Relaxed structures from a DFT study of interstitial H at the metastable form of the coincidence interface of C54 TiSi2(001) with N-terminated TiN(111)

They can include metastable forms and reference structures, such as a clean host or a free molecule. Learned potentials proposed many of the starting structures, and made any amorphous part.

A periodic cell (HN76Si80Ti97), relaxed in r2SCAN with the first 59 atoms held:
254
Lattice="11.873 4.1324 0 2.3153 12.3972 0 0.2345 0.0124 21.0248" pbc="T T T"
Ti 6.356 7.856 17.347
Ti 3.435 8.077 17.347
Ti 5.11 10.427 17.323
Ti 6.681 12.847 17.29
Ti 1.513 0.639 17.364
Ti 5.979 2.877 17.383
Ti 3.102 3.053 17.412
Ti 10.534 5.026 17.408
Ti 7.616 5.262 17.356
Ti 4.733 5.464 17.391
Ti 12.098 7.407 17.391
Ti 9.21 7.651 17.359
Ti 10.799 10.035 17.421
Ti 7.928 10.238 17.39
Ti 2.23 10.663 17.45
Ti 9.538 12.677 17.424
Ti 11.206 15.053 17.409
Ti 1.791 5.681 17.458
Ti 12.423 12.433 17.457
N 4.486 2.087 18.432
N 7.726 6.929 18.438
N 1.609 2.26 18.488
N 6.113 4.529 18.548
N 10.602 6.675 18.456
N 1.984 7.333 18.47
N 6.452 9.472 18.51
N 5.291 12.108 18.544
N 3.703 9.65 18.623
N 10.833 11.763 18.592
N 7.948 11.984 18.611
N 9.711 14.342 18.601
N 14.264 16.41 18.648
N 9.004 4.4 18.669
N 12.093 9.033 18.698
N 9.258 9.31 18.657
N 12.606 14.183 18.709
N 4.814 7.095 19.03
N 3.217 4.712 19.062
Si 6.618 12.36 19.894
Si 4.128 8.533 19.989
Ti 9.077 11.016 20.009
Ti 4.155 11.219 19.973
Si 8.97 5.514 20.142
Si 1.839 1.852 20.22
Ti 4.311 2.91 20.194
Si 4.253 5.746 20.193
Ti 6.744 7.011 20.166
Ti 11.431 7.12 20.215
Si 9.136 8.355 20.225
Si 6.536 9.832 20.239
Si 9.004 14.188 20.235
Ti 11.276 15.274 20.156
Si 6.627 4.293 20.251
Si 11.645 4.557 20.297
Si 11.561 9.672 20.328
Si 11.361 12.067 20.288
Si 13.204 13.62 20.29
Si 1.997 4.238 20.426
Ti 1.834 7.019 20.368
Ti 2.791 9.056 1.21
Si 7.552 11.795 1.217
Ti 5.243 13.239 1.188
Ti 9.935 13.187 1.247
Ti 9.98 4.937 1.295
Ti 5.227 4.982 1.298
Si 5.194 7.699 1.307
Ti 7.583 9.057 1.25
Si 9.972 10.426 1.349
Si 5.208 10.564 1.278
Si 2.765 11.766 1.29
Si 5.269 2.237 1.385
Si 0.548 2.257 1.422
Si 7.557 3.535 1.364
Si 2.886 3.577 1.408
Si 2.915 6.328 1.379
Si 7.677 6.358 1.372
Si 9.946 7.639 1.405
Si 12.339 14.663 1.351
Ti 12.395 9.078 1.463
Si 12.278 11.751 1.514
Ti 5.21 9.104 3.401
Si 2.867 10.468 3.446
Si 7.627 10.483 3.391
Si 5.148 11.838 3.381
Ti 7.574 13.188 3.428
Ti 0.479 0.791 3.462
Si 2.893 2.169 3.455
Si 5.216 3.561 3.462
Si 9.951 3.556 3.509
Ti 7.62 4.939 3.497
Ti 2.851 4.963 3.508
Si 10.026 6.322 3.503
Si 5.278 6.369 3.457
Si 2.798 7.713 3.458
Si 7.596 7.683 3.465
Si 12.326 7.653 3.534
Ti 9.987 9.067 3.502
Si 9.917 11.805 3.46
Ti 12.324 13.232 3.507
Si 9.989 14.59 3.455
Si 12.383 10.474 3.576
Si 6.437 8.418 5.533
Ti 6.385 11.177 5.525
Si 4.059 12.559 5.544
Si 4.062 1.498 5.58
Ti 1.708 2.903 5.622
Ti 6.434 2.89 5.587
Si 8.847 4.244 5.633
Si 4.103 4.28 5.589
Si 6.375 5.586 5.626
Ti 4.037 7.048 5.598
Si 3.983 9.734 5.551
Si 8.736 9.792 5.559
Si 8.794 12.589 5.631
Si 11.084 13.869 5.65
Si 1.637 5.594 5.673
Si 11.189 5.598 5.672
Ti 8.795 6.991 5.652
Si 1.705 8.414 5.657
Si 11.172 8.379 5.654
Ti 11.124 11.157 5.653
Ti 13.529 15.26 5.654
Si 1.764 1.481 7.635
Si 3.939 5.594 7.644
Si 6.382 9.769 7.597
Ti 4.083 11.133 7.639
Ti 4.042 2.922 7.722
Ti 6.349 7.029 7.686
Si 8.488 8.467 7.664
Si 11.294 9.685 7.714
Si 11.339 4.248 7.822
Si 6.469 4.277 7.849
Si 8.817 5.501 7.828
Ti 1.611 6.948 7.791
Ti 11.154 7.024 7.817
Si 4.095 8.379 7.835
Ti 8.739 11.097 7.764
Si 6.445 12.552 7.778
Si 11.032 12.603 7.789
Si 8.697 13.913 7.808
Ti 11.11 15.267 7.809
Si 1.648 4.2 7.944
Si 13.373 13.848 7.851
H 12.3 10.781 9.107
Si 8.001 6.916 9.537
Si 9.665 9.29 9.459
Si 3.205 9.783 9.526
Si 5.83 11 9.688
Si 5.642 8.099 9.818
Ti 4.985 5.449 9.905
Ti 3.738 12.829 9.866
Ti 10.395 5.045 10.032
Si 9.422 11.862 10.016
Ti 12.424 12.551 10.014
Ti 6.025 2.832 10.059
Si 3.198 3.083 10.082
Si 1.813 5.749 10.115
Si 12.084 7.423 10.151
Si 11.184 15.085 10.292
N 6.229 9.517 10.771
N 1.663 2.421 10.927
N 3.18 4.741 10.928
N 12.362 9.007 11.043
N 4.903 7.127 11.11
N 1.891 7.244 11.135
N 10.856 11.767 11.094
N 5.213 12.064 11.067
N 4.434 2.218 11.158
N 11.841 4.125 11.154
N 9.001 4.229 11.239
N 6.12 4.491 11.185
N 10.753 6.718 11.192
N 7.793 6.92 11.235
N 9.408 9.284 11.19
N 3.476 9.687 11.23
N 8.164 11.927 11.231
N 12.447 14.149 11.229
N 9.755 14.368 11.198
Ti 7.878 8.601 12.325
Ti 6.605 11.202 12.313
Ti 3.655 11.39 12.345
Ti 3.056 1.351 12.35
Ti 7.481 3.654 12.45
Ti 9.165 5.976 12.384
Ti 6.264 6.157 12.385
Ti 3.332 6.445 12.368
Ti 10.723 8.35 12.411
Ti 4.918 8.794 12.374
Ti 2.017 8.975 12.373
Ti 12.251 10.755 12.405
Ti 8.171 13.591 12.36
Ti 12.765 15.743 12.442
Ti 4.613 3.833 12.48
Ti 1.76 4.027 12.507
Ti 12.032 5.725 12.47
Ti 9.482 10.953 12.458
Ti 10.99 13.376 12.496
N 1.528 0.658 13.625
N 3.114 3.051 13.645
N 4.725 5.489 13.636
N 1.84 5.685 13.641
N 9.225 7.651 13.62
N 6.343 7.863 13.588
N 3.434 8.061 13.621
N 7.94 10.234 13.607
N 5.072 10.446 13.582
N 6.693 12.846 13.607
N 5.994 2.863 13.65
N 10.527 5.032 13.657
N 7.645 5.268 13.667
N 12.13 7.43 13.653
N 10.835 10.014 13.685
N 2.203 10.644 13.658
N 12.421 12.398 13.661
N 9.551 12.643 13.687
N 11.202 15.041 13.701
Ti 7.714 6.918 14.848
Ti 8.064 11.904 14.836
Ti 5.174 12.1 14.823
Ti 4.484 2.159 14.868
Ti 1.627 2.351 14.89
Ti 9.022 4.305 14.9
Ti 6.11 4.531 14.927
Ti 3.241 4.745 14.912
Ti 10.636 6.705 14.896
Ti 4.844 7.108 14.854
Ti 1.956 7.304 14.92
Ti 12.222 9.087 14.91
Ti 9.333 9.316 14.875
Ti 6.452 9.509 14.862
Ti 3.575 9.718 14.868
Ti 12.581 14.062 14.928
Ti 9.689 14.318 14.923
Ti 14.199 16.463 14.921
Ti 10.958 11.687 14.961
N 2.994 1.402 16.1
N 7.509 3.582 16.143
N 12.008 5.739 16.135
N 9.127 5.976 16.134
N 6.211 6.185 16.133
N 10.721 8.386 16.144
N 7.825 8.579 16.102
N 4.96 8.768 16.089
N 6.575 11.171 16.068
N 3.708 11.37 16.137
N 8.183 13.593 16.107
N 4.6 3.809 16.152
N 1.736 4.019 16.159
N 3.336 6.39 16.169
N 2.072 8.992 16.163
N 12.328 10.75 16.196
N 9.425 10.986 16.169
N 11.06 13.375 16.177
N 12.713 15.738 16.17

A periodic cell (HN76Si80Ti97), relaxed in r2SCAN with the first 59 atoms held:
254
Lattice="11.873 4.1324 0 2.3153 12.3972 0 0.2345 0.0124 21.0248" pbc="T T T"
Ti 6.356 7.856 17.347
Ti 3.435 8.077 17.347
Ti 5.11 10.427 17.323
Ti 6.681 12.847 17.29
Ti 1.513 0.639 17.364
Ti 5.979 2.877 17.383
Ti 3.102 3.053 17.412
Ti 10.534 5.026 17.408
Ti 7.616 5.262 17.356
Ti 4.733 5.464 17.391
Ti 12.098 7.407 17.391
Ti 9.21 7.651 17.359
Ti 10.799 10.035 17.421
Ti 7.928 10.238 17.39
Ti 2.23 10.663 17.45
Ti 9.538 12.677 17.424
Ti 11.206 15.053 17.409
Ti 1.791 5.681 17.458
Ti 12.423 12.433 17.457
N 4.486 2.087 18.432
N 7.726 6.929 18.438
N 1.609 2.26 18.488
N 6.113 4.529 18.548
N 10.602 6.675 18.456
N 1.984 7.333 18.47
N 6.452 9.472 18.51
N 5.291 12.108 18.544
N 3.703 9.65 18.623
N 10.833 11.763 18.592
N 7.948 11.984 18.611
N 9.711 14.342 18.601
N 14.264 16.41 18.648
N 9.004 4.4 18.669
N 12.093 9.033 18.698
N 9.258 9.31 18.657
N 12.606 14.183 18.709
N 4.814 7.095 19.03
N 3.217 4.712 19.062
Si 6.618 12.36 19.894
Si 4.128 8.533 19.989
Ti 9.077 11.016 20.009
Ti 4.155 11.219 19.973
Si 8.97 5.514 20.142
Si 1.839 1.852 20.22
Ti 4.311 2.91 20.194
Si 4.253 5.746 20.193
Ti 6.744 7.011 20.166
Ti 11.431 7.12 20.215
Si 9.136 8.355 20.225
Si 6.536 9.832 20.239
Si 9.004 14.188 20.235
Ti 11.276 15.274 20.156
Si 6.627 4.293 20.251
Si 11.645 4.557 20.297
Si 11.561 9.672 20.328
Si 11.361 12.067 20.288
Si 13.204 13.62 20.29
Si 1.997 4.238 20.426
Ti 1.834 7.019 20.368
Ti 2.793 9.06 1.209
Ti 7.585 9.061 1.25
Si 7.554 11.798 1.219
Ti 5.246 13.243 1.188
Ti 9.938 13.193 1.25
Ti 9.982 4.942 1.297
Ti 5.229 4.984 1.301
Si 5.197 7.706 1.303
Si 5.21 10.569 1.278
Si 2.766 11.77 1.291
Si 5.272 2.242 1.387
Si 0.551 2.263 1.426
Si 7.558 3.537 1.368
Si 2.887 3.579 1.408
Si 2.916 6.331 1.378
Si 7.679 6.362 1.374
Si 9.948 7.645 1.407
Si 9.974 10.427 1.35
Si 12.343 14.668 1.354
Ti 12.397 9.082 1.461
Si 12.28 11.758 1.514
Ti 5.213 9.109 3.399
Si 2.867 10.473 3.446
Si 7.63 10.485 3.395
Si 5.15 11.843 3.381
Ti 7.576 13.191 3.429
Ti 0.482 0.795 3.464
Si 2.9 2.174 3.454
Si 5.224 3.561 3.472
Si 9.953 3.561 3.514
Ti 7.627 4.941 3.502
Ti 2.857 4.967 3.506
Si 10.03 6.329 3.506
Si 5.272 6.377 3.45
Si 2.799 7.722 3.455
Si 7.6 7.69 3.462
Si 12.32 7.662 3.54
Ti 9.991 9.073 3.509
Si 9.919 11.81 3.453
Ti 12.32 13.24 3.51
Si 9.993 14.599 3.469
Si 12.387 10.476 3.569
Si 6.442 8.426 5.532
Si 3.987 9.742 5.548
Ti 6.385 11.181 5.525
Si 4.064 12.566 5.546
Si 4.068 1.5 5.579
Ti 1.715 2.909 5.617
Ti 6.437 2.895 5.618
Si 8.851 4.249 5.649
Si 4.107 4.294 5.592
Si 6.381 5.63 5.592
Ti 4.032 7.052 5.593
Si 8.735 9.788 5.572
Ti 11.126 11.158 5.636
Si 8.8 12.581 5.624
Si 1.636 5.604 5.663
Si 11.196 5.616 5.67
Ti 8.807 7.009 5.651
Si 1.697 8.422 5.651
Si 11.182 8.426 5.688
Si 11.075 13.853 5.675
Ti 13.533 15.275 5.656
Si 1.78 1.501 7.639
Si 6.392 9.771 7.599
Ti 4.085 11.135 7.639
Ti 4.062 2.923 7.721
Si 3.898 5.603 7.651
Ti 6.353 7.024 7.685
Si 8.51 8.457 7.694
Si 6.35 4.339 7.802
Si 11.369 4.274 7.817
Si 8.909 5.538 7.802
Ti 1.673 6.98 7.773
Ti 11.173 7.043 7.817
Si 4.109 8.391 7.817
Si 11.356 9.778 7.788
Ti 8.718 11.106 7.763
Si 11.11 12.511 7.807
Si 6.433 12.553 7.776
Si 8.671 13.826 7.817
Si 13.38 13.855 7.849
Ti 11.085 15.27 7.831
Si 1.654 4.223 7.919
H 7.508 3.617 8.983
Si 7.965 6.861 9.533
Si 9.702 9.316 9.457
Si 3.211 9.765 9.521
Si 5.83 10.997 9.687
Si 5.636 8.1 9.816
Ti 4.958 5.457 9.902
Ti 3.735 12.834 9.866
Ti 10.398 5.04 10.029
Si 9.424 11.881 10.011
Ti 12.434 12.513 10.031
Ti 6.002 2.831 10.053
Si 3.185 3.095 10.077
Si 1.764 5.774 10.103
Si 12.08 7.426 10.154
Si 11.216 15.057 10.302
N 6.229 9.514 10.771
N 1.66 2.424 10.924
N 3.157 4.753 10.918
N 4.894 7.131 11.11
N 12.349 9.004 11.06
N 10.857 11.761 11.093
N 5.211 12.063 11.066
N 4.424 2.22 11.153
N 11.842 4.122 11.154
N 9.005 4.214 11.233
N 6.112 4.493 11.172
N 10.751 6.714 11.19
N 7.791 6.91 11.23
N 1.879 7.252 11.167
N 9.409 9.281 11.181
N 3.472 9.684 11.229
N 8.165 11.926 11.227
N 12.461 14.126 11.237
N 9.767 14.362 11.176
Ti 3.058 1.353 12.347
Ti 7.877 8.598 12.315
Ti 6.607 11.204 12.311
Ti 3.657 11.391 12.344
Ti 7.474 3.649 12.434
Ti 9.164 5.969 12.381
Ti 6.258 6.153 12.38
Ti 3.318 6.448 12.362
Ti 10.719 8.345 12.41
Ti 4.916 8.793 12.375
Ti 2.021 8.981 12.387
Ti 12.244 10.75 12.422
Ti 8.175 13.593 12.353
Ti 12.769 15.745 12.448
Ti 4.612 3.834 12.476
Ti 1.758 4.028 12.507
Ti 12.031 5.724 12.47
Ti 9.481 10.95 12.453
Ti 10.994 13.37 12.504
N 1.528 0.658 13.625
N 5.993 2.863 13.645
N 3.113 3.051 13.644
N 4.721 5.489 13.633
N 1.839 5.684 13.646
N 9.222 7.646 13.616
N 6.343 7.86 13.585
N 3.436 8.059 13.626
N 7.938 10.231 13.602
N 5.073 10.446 13.58
N 6.694 12.846 13.603
N 10.526 5.03 13.656
N 7.642 5.263 13.661
N 12.128 7.428 13.654
N 10.83 10.011 13.688
N 2.205 10.644 13.663
N 12.42 12.398 13.669
N 9.549 12.642 13.684
N 11.201 15.04 13.698
Ti 7.712 6.917 14.845
Ti 8.064 11.902 14.835
Ti 5.175 12.099 14.822
Ti 4.484 2.158 14.865
Ti 1.626 2.35 14.891
Ti 9.02 4.302 14.898
Ti 6.111 4.529 14.925
Ti 3.241 4.744 14.913
Ti 10.633 6.701 14.895
Ti 4.846 7.106 14.855
Ti 1.955 7.303 14.922
Ti 12.22 9.085 14.912
Ti 9.331 9.314 14.872
Ti 6.451 9.508 14.861
Ti 3.576 9.718 14.871
Ti 12.58 14.061 14.933
Ti 9.688 14.318 14.919
Ti 14.198 16.46 14.921
Ti 10.953 11.687 14.964
N 2.995 1.402 16.099
N 7.509 3.581 16.143
N 12.008 5.739 16.135
N 9.125 5.974 16.133
N 6.212 6.184 16.133
N 10.719 8.384 16.144
N 7.824 8.578 16.101
N 4.961 8.768 16.089
N 6.575 11.17 16.067
N 3.708 11.371 16.137
N 8.183 13.593 16.106
N 4.601 3.808 16.151
N 1.735 4.018 16.158
N 3.336 6.39 16.169
N 2.072 8.992 16.165
N 12.327 10.749 16.197
N 9.424 10.984 16.169
N 11.059 13.375 16.177
N 12.712 15.739 16.17

A periodic cell (HN76Si80Ti97), relaxed in r2SCAN with the first 59 atoms held:
254
Lattice="11.873 4.1324 0 2.3153 12.3972 0 0.2345 0.0124 21.0248" pbc="T T T"
Ti 6.356 7.856 17.347
Ti 3.435 8.077 17.347
Ti 5.11 10.427 17.323
Ti 6.681 12.847 17.29
Ti 1.513 0.639 17.364
Ti 5.979 2.877 17.383
Ti 3.102 3.053 17.412
Ti 10.534 5.026 17.408
Ti 7.616 5.262 17.356
Ti 4.733 5.464 17.391
Ti 12.098 7.407 17.391
Ti 9.21 7.651 17.359
Ti 10.799 10.035 17.421
Ti 7.928 10.238 17.39
Ti 2.23 10.663 17.45
Ti 9.538 12.677 17.424
Ti 11.206 15.053 17.409
Ti 1.791 5.681 17.458
Ti 12.423 12.433 17.457
N 4.486 2.087 18.432
N 7.726 6.929 18.438
N 1.609 2.26 18.488
N 6.113 4.529 18.548
N 10.602 6.675 18.456
N 1.984 7.333 18.47
N 6.452 9.472 18.51
N 5.291 12.108 18.544
N 3.703 9.65 18.623
N 10.833 11.763 18.592
N 7.948 11.984 18.611
N 9.711 14.342 18.601
N 14.264 16.41 18.648
N 9.004 4.4 18.669
N 12.093 9.033 18.698
N 9.258 9.31 18.657
N 12.606 14.183 18.709
N 4.814 7.095 19.03
N 3.217 4.712 19.062
Si 6.618 12.36 19.894
Si 4.128 8.533 19.989
Ti 9.077 11.016 20.009
Ti 4.155 11.219 19.973
Si 8.97 5.514 20.142
Si 1.839 1.852 20.22
Ti 4.311 2.91 20.194
Si 4.253 5.746 20.193
Ti 6.744 7.011 20.166
Ti 11.431 7.12 20.215
Si 9.136 8.355 20.225
Si 6.536 9.832 20.239
Si 9.004 14.188 20.235
Ti 11.276 15.274 20.156
Si 6.627 4.293 20.251
Si 11.645 4.557 20.297
Si 11.561 9.672 20.328
Si 11.361 12.067 20.288
Si 13.204 13.62 20.29
Si 1.997 4.238 20.426
Ti 1.834 7.019 20.368
Ti 2.796 9.062 1.209
Si 7.556 11.799 1.218
Ti 5.247 13.243 1.187
Ti 9.941 13.194 1.248
Ti 9.985 4.942 1.295
Ti 5.231 4.985 1.299
Si 5.199 7.703 1.306
Ti 7.587 9.061 1.25
Si 9.976 10.429 1.349
Si 5.212 10.57 1.278
Si 2.769 11.771 1.29
Si 5.274 2.242 1.386
Si 0.553 2.264 1.424
Si 7.561 3.539 1.367
Si 2.89 3.58 1.407
Si 2.919 6.331 1.375
Si 7.683 6.361 1.373
Si 9.95 7.647 1.403
Si 12.346 14.669 1.352
Ti 12.4 9.082 1.46
Si 12.283 11.758 1.514
Ti 5.221 9.11 3.398
Si 2.875 10.476 3.447
Si 7.635 10.487 3.391
Si 5.156 11.843 3.381
Ti 7.587 13.193 3.43
Ti 0.491 0.798 3.46
Si 2.906 2.173 3.452
Si 5.229 3.565 3.465
Si 9.96 3.563 3.515
Ti 7.63 4.943 3.503
Ti 2.864 4.966 3.503
Si 10.031 6.33 3.499
Si 5.289 6.375 3.453
Si 2.814 7.719 3.45
Si 7.606 7.687 3.464
Si 12.327 7.663 3.539
Ti 10 9.073 3.507
Si 9.927 11.813 3.455
Ti 12.33 13.24 3.509
Si 10.003 14.597 3.464
Si 12.397 10.476 3.568
Si 6.451 8.428 5.532
Si 3.999 9.74 5.548
Ti 6.397 11.186 5.523
Si 4.072 12.57 5.545
Si 4.078 1.504 5.576
Ti 1.724 2.91 5.614
Ti 6.448 2.894 5.603
Si 8.863 4.248 5.645
Si 4.114 4.287 5.587
Si 6.384 5.598 5.623
Si 11.194 5.633 5.647
Ti 4.048 7.049 5.591
Si 1.712 8.406 5.639
Si 8.744 9.799 5.562
Ti 11.135 11.157 5.635
Si 8.818 12.594 5.631
Si 1.651 5.6 5.662
Ti 8.811 7.005 5.652
Si 11.19 8.424 5.686
Si 11.094 13.856 5.675
Ti 13.544 15.276 5.659
Si 1.818 1.512 7.641
Si 3.946 5.594 7.644
Si 6.397 9.778 7.597
Ti 4.086 11.134 7.639
Ti 4.074 2.923 7.721
Ti 6.37 7.037 7.684
Si 8.516 8.479 7.672
Si 6.467 4.306 7.848
Si 11.445 4.335 7.778
Si 8.816 5.532 7.813
Ti 1.69 6.971 7.771
Ti 11.175 7.034 7.814
Si 4.121 8.387 7.812
Si 11.362 9.774 7.787
Ti 8.736 11.111 7.76
Si 11.131 12.51 7.804
Si 6.448 12.552 7.777
Si 13.412 13.809 7.825
Si 8.7 13.876 7.819
Ti 11.165 15.267 7.844
Si 1.663 4.225 7.917
H 12.414 15.693 9.133
Si 7.996 6.923 9.542
Si 9.699 9.307 9.459
Si 3.219 9.754 9.519
Si 5.827 10.998 9.688
Si 5.639 8.099 9.815
Ti 4.978 5.449 9.905
Ti 3.744 12.842 9.868
Ti 10.403 5.035 10.01
Si 9.413 11.871 10.017
Ti 12.426 12.507 10.03
Ti 6.04 2.833 10.053
Si 3.2 3.095 10.079
Si 1.772 5.768 10.102
Si 12.081 7.425 10.153
Si 11.155 15.063 10.31
N 6.225 9.517 10.77
N 1.664 2.424 10.923
N 3.166 4.752 10.917
N 11.844 4.122 11.146
N 4.898 7.128 11.108
N 12.352 9.003 11.057
N 10.851 11.764 11.094
N 5.212 12.063 11.067
N 4.432 2.223 11.152
N 8.987 4.218 11.225
N 6.115 4.492 11.187
N 10.751 6.717 11.193
N 7.788 6.921 11.236
N 1.876 7.25 11.162
N 9.408 9.284 11.184
N 3.469 9.684 11.229
N 8.159 11.925 11.235
N 12.431 14.134 11.211
N 9.739 14.358 11.229
Ti 3.052 1.352 12.348
Ti 7.879 8.601 12.324
Ti 6.601 11.203 12.315
Ti 3.651 11.39 12.341
Ti 9.164 5.964 12.37
Ti 6.258 6.159 12.385
Ti 3.317 6.45 12.359
Ti 10.719 8.345 12.41
Ti 4.914 8.792 12.374
Ti 2.012 8.983 12.378
Ti 12.244 10.748 12.422
Ti 8.164 13.591 12.361
Ti 12.763 15.746 12.429
Ti 7.465 3.651 12.461
Ti 4.609 3.834 12.478
Ti 1.756 4.027 12.506
Ti 12.028 5.722 12.464
Ti 9.479 10.951 12.459
Ti 10.989 13.37 12.509
N 1.525 0.659 13.624
N 3.111 3.051 13.644
N 4.719 5.491 13.634
N 1.838 5.684 13.645
N 9.222 7.645 13.616
N 6.341 7.863 13.587
N 3.432 8.061 13.622
N 7.936 10.232 13.607
N 5.069 10.446 13.581
N 6.689 12.845 13.609
N 5.987 2.862 13.653
N 10.524 5.029 13.651
N 7.643 5.269 13.664
N 12.127 7.427 13.653
N 10.83 10.01 13.689
N 2.199 10.645 13.656
N 12.419 12.398 13.667
N 9.545 12.641 13.691
N 11.2 15.039 13.7
Ti 7.711 6.918 14.847
Ti 8.061 11.9 14.838
Ti 5.172 12.1 14.823
Ti 4.482 2.159 14.867
Ti 1.625 2.35 14.892
Ti 9.02 4.303 14.897
Ti 6.109 4.531 14.928
Ti 3.239 4.745 14.913
Ti 10.632 6.702 14.893
Ti 4.843 7.107 14.856
Ti 1.954 7.304 14.92
Ti 12.22 9.086 14.912
Ti 9.331 9.315 14.875
Ti 6.449 9.507 14.862
Ti 3.573 9.719 14.868
Ti 12.579 14.062 14.931
Ti 9.686 14.317 14.925
Ti 14.197 16.461 14.916
Ti 10.954 11.685 14.965
N 2.993 1.402 16.1
N 7.509 3.582 16.144
N 12.006 5.738 16.134
N 9.125 5.975 16.133
N 6.21 6.185 16.134
N 10.72 8.383 16.143
N 7.824 8.578 16.102
N 4.958 8.768 16.089
N 6.573 11.17 16.068
N 3.706 11.371 16.137
N 8.181 13.593 16.108
N 4.599 3.809 16.152
N 1.735 4.018 16.159
N 3.335 6.39 16.169
N 2.071 8.992 16.164
N 12.327 10.749 16.197
N 9.423 10.985 16.171
N 11.059 13.375 16.178
N 12.711 15.739 16.169
